Relaxed structures: Fd-3m Si(100) on Cc Cu2SiS3(010)

8 cells of Si(100) on 3 of Cu2SiS3(010), with [01-1] along [101]; the film is strained by −0.6% and −4.3% in the plane and +2.2% along its normal. The learned potential PET-MAD placed the film on the substrate, for up to three pairs of terminations. DFT then relaxed up to 6 Å on each side of the interface, with the rest of the substrate held and the rest of the film rigid, and the same atoms of each slab alone.

The strained slab of Fd-3m Si(100) alone (H16Si136), relaxed in r2SCAN+rVV10:
152
Lattice="4.2906 5.9656 0 -14.5086 5.9656 0 0 0 38.4" pbc="T T F"
Si 2.482 3.674 7.346
Si -7.978 6.714 7.346
Si -1.778 2.227 7.36
Si -3.706 8.153 7.364
Si 0.013 0.926 8.177
Si 0.69 4.976 8.168
Si -6.187 5.414 8.171
Si -5.5 9.456 8.177
Si -6.567 3.275 8.9
Si -1.21 3.929 8.903
Si -9.391 5.628 8.9
Si -4.282 6.453 8.905
Si 1.077 7.113 8.897
Si -12.601 7.954 8.903
Si -7.397 8.398 8.905
Si -10.609 10.721 8.898
Si -4.89 2.209 10.195
Si -2.746 5.19 10.196
Si -11.066 6.694 10.198
Si -8.935 9.657 10.198
Si 0.346 2.958 10.403
Si -7.98 4.448 10.401
Si 2.488 5.936 10.398
Si -5.837 7.427 10.405
Si -12.145 5.192 11.645
Si -3.828 3.707 11.659
Si -1.664 6.677 11.657
Si -9.999 8.175 11.672
Si -0.733 1.467 11.786
Si 1.423 4.444 11.79
Si -6.914 5.941 11.791
Si -4.758 8.918 11.787
Si -2.273 2.582 13.082
Si -5.364 4.819 13.082
Si -0.127 5.565 13.082
Si -13.691 6.311 13.082
Si -8.454 7.056 13.082
Si -3.218 7.802 13.082
Si -11.545 9.293 13.082
Si -6.309 10.039 13.082
Si -6.436 3.328 14.497
Si -1.199 4.074 14.497
Si -9.527 5.565 14.497
Si -4.29 6.311 14.497
Si 0.946 7.057 14.497
Si -12.617 7.802 14.497
Si -7.381 8.548 14.497
Si -10.472 10.785 14.497
Si -4.891 2.209 15.857
Si 0.345 2.955 15.857
Si -7.982 4.446 15.857
Si -2.746 5.192 15.857
Si 2.491 5.938 15.857
Si -11.072 6.684 15.857
Si -5.836 7.429 15.857
Si -8.927 9.666 15.857
Si -0.727 1.464 17.273
Si -3.818 3.701 17.273
Si 1.419 4.447 17.273
Si -12.145 5.192 17.273
Si -6.908 5.938 17.273
Si -1.672 6.684 17.273
Si -9.999 8.175 17.273
Si -4.763 8.921 17.273
Si -2.273 2.582 18.632
Si -5.364 4.819 18.632
Si -0.127 5.565 18.632
Si -13.691 6.311 18.632
Si -8.454 7.056 18.632
Si -3.218 7.802 18.632
Si -11.545 9.293 18.632
Si -6.309 10.039 18.632
Si -6.436 3.328 20.048
Si -1.199 4.074 20.048
Si -9.527 5.565 20.048
Si -4.29 6.311 20.048
Si 0.946 7.057 20.048
Si -12.617 7.802 20.048
Si -7.381 8.548 20.048
Si -10.472 10.785 20.048
Si -4.891 2.209 21.408
Si 0.345 2.955 21.408
Si -7.982 4.446 21.408
Si -2.746 5.192 21.408
Si 2.491 5.938 21.408
Si -11.072 6.684 21.408
Si -5.836 7.429 21.408
Si -8.927 9.666 21.408
Si -0.727 1.464 22.823
Si -3.818 3.701 22.823
Si 1.419 4.447 22.823
Si -12.145 5.192 22.823
Si -6.908 5.938 22.823
Si -1.672 6.684 22.823
Si -9.999 8.175 22.823
Si -4.763 8.921 22.823
Si -2.273 2.582 24.183
Si -5.364 4.819 24.183
Si -0.127 5.565 24.183
Si -13.691 6.311 24.183
Si -8.454 7.056 24.183
Si -3.218 7.802 24.183
Si -11.545 9.293 24.183
Si -6.309 10.039 24.183
Si -6.437 3.33 25.595
Si -1.201 4.076 25.595
Si -9.528 5.567 25.595
Si -4.292 6.313 25.595
Si 0.944 7.059 25.595
Si -12.619 7.805 25.595
Si -7.383 8.55 25.595
Si -10.474 10.787 25.595
Si -4.906 2.193 26.95
Si 0.331 2.939 26.95
Si -7.996 4.43 26.95
Si -2.76 5.176 26.95
Si 2.476 5.921 26.95
Si -11.087 6.667 26.95
Si -5.851 7.413 26.95
Si -8.942 9.65 26.95
Si -0.749 1.45 28.361
Si -3.839 3.687 28.361
Si 1.397 4.433 28.361
Si -12.166 5.179 28.361
Si -6.93 5.925 28.361
Si -1.694 6.67 28.361
Si -10.021 8.162 28.361
Si -4.785 8.907 28.361
Si -2.105 2.83 29.655
Si -10.432 4.321 29.655
Si -5.196 5.067 29.655
Si 0.04 5.812 29.655
Si -13.523 6.558 29.655
Si -8.287 7.304 29.655
Si -3.05 8.05 29.655
Si -11.377 9.541 29.655
H -6.475 3.286 29.81
H -1.239 4.031 29.81
H -9.566 5.523 29.81
H -4.33 6.269 29.81
H 0.906 7.014 29.81
H -12.657 7.76 29.81
H -7.421 8.506 29.81
H -10.512 10.743 29.81
H -2.37 2.452 31.065
H -5.461 4.689 31.065
H -0.225 5.435 31.065
H -13.788 6.181 31.065
H -8.552 6.926 31.065
H -3.316 7.672 31.065
H -11.643 9.164 31.065
H -6.407 9.909 31.065
